Relaxed point defects in Ag8ZrTe6 (R-3)

Each is one defect in a periodic cell, named by the atoms that it adds and removes. Nearby atoms may have rearranged, and its site needn't be the most stable one. Unless it was free, the lattice is the bulk crystal's, which may come from another functional.

One Ag vacancy (Ag31Te24Zr4), relaxed in r2SCAN+rVV10:
59
Lattice="-7.6404 -4.4112 7.2715 0 8.8223 7.2715 -7.6404 4.4112 -7.2715" pbc="T T T"
Zr -7.64 4.411 -7.261
Ag -8.726 2.926 -4.239
Ag -5.811 4.214 -4.239
Ag -8.384 6.094 -4.239
Ag -11.441 2.201 -2.163
Ag -3.826 2.225 -2.163
Ag -7.654 8.808 -2.163
Te -8.74 2.362 -1.442
Te -5.316 4.483 -1.442
Te -8.865 6.388 -1.442
Zr -7.581 0.079 0.121
Zr -11.421 6.526 0.121
Zr -3.918 6.628 0.121
Te -10.244 0.179 1.398
Te -2.597 0.22 1.412
Te -13.792 2.14 1.412
Te -2.674 4.272 1.398
Te -10.003 8.782 1.398
Te -6.532 10.874 1.412
Te -6.271 2.222 1.484
Te -10.221 4.32 1.484
Te -6.429 6.692 1.484
Ag -8.707 -1.463 3.044
Ag -5.777 -0.156 2.972
Ag -8.502 1.79 3.019
Ag -4.94 4.976 3.019
Ag -12.527 5.081 2.972
Ag -2.019 6.424 3.044
Ag -9.479 6.468 3.019
Ag -12.194 8.272 3.044
Ag -4.617 8.308 2.972
Ag -10.731 0.501 4.202
Ag -3.077 0.511 4.21
Ag -13.3 2.409 4.21
Ag -2.708 3.69 4.202
Ag -9.482 9.043 4.202
Ag -6.544 10.313 4.21
Ag -5.72 2.366 4.25
Ag -10.372 3.771 4.25
Ag -6.829 7.097 4.25
Ag -7.64 4.411 5.007
Te -8.743 -2.064 5.818
Te -5.3 0.046 5.818
Te -8.914 2.013 5.818
Te -4.927 4.508 5.818
Te -12.591 4.567 5.818
Te -9.081 6.713 5.818
Te -1.481 6.694 5.818
Te -12.697 8.604 5.818
Te -5.03 8.62 5.818
Te -6.41 2.422 8.686
Te -9.978 4.341 8.686
Te -6.532 6.471 8.686
Ag -7.632 0.005 9.464
Ag -11.46 6.607 9.464
Ag -3.829 6.621 9.464
Ag -6.875 2.67 11.486
Ag -9.53 4.619 11.486
Ag -6.515 5.944 11.486
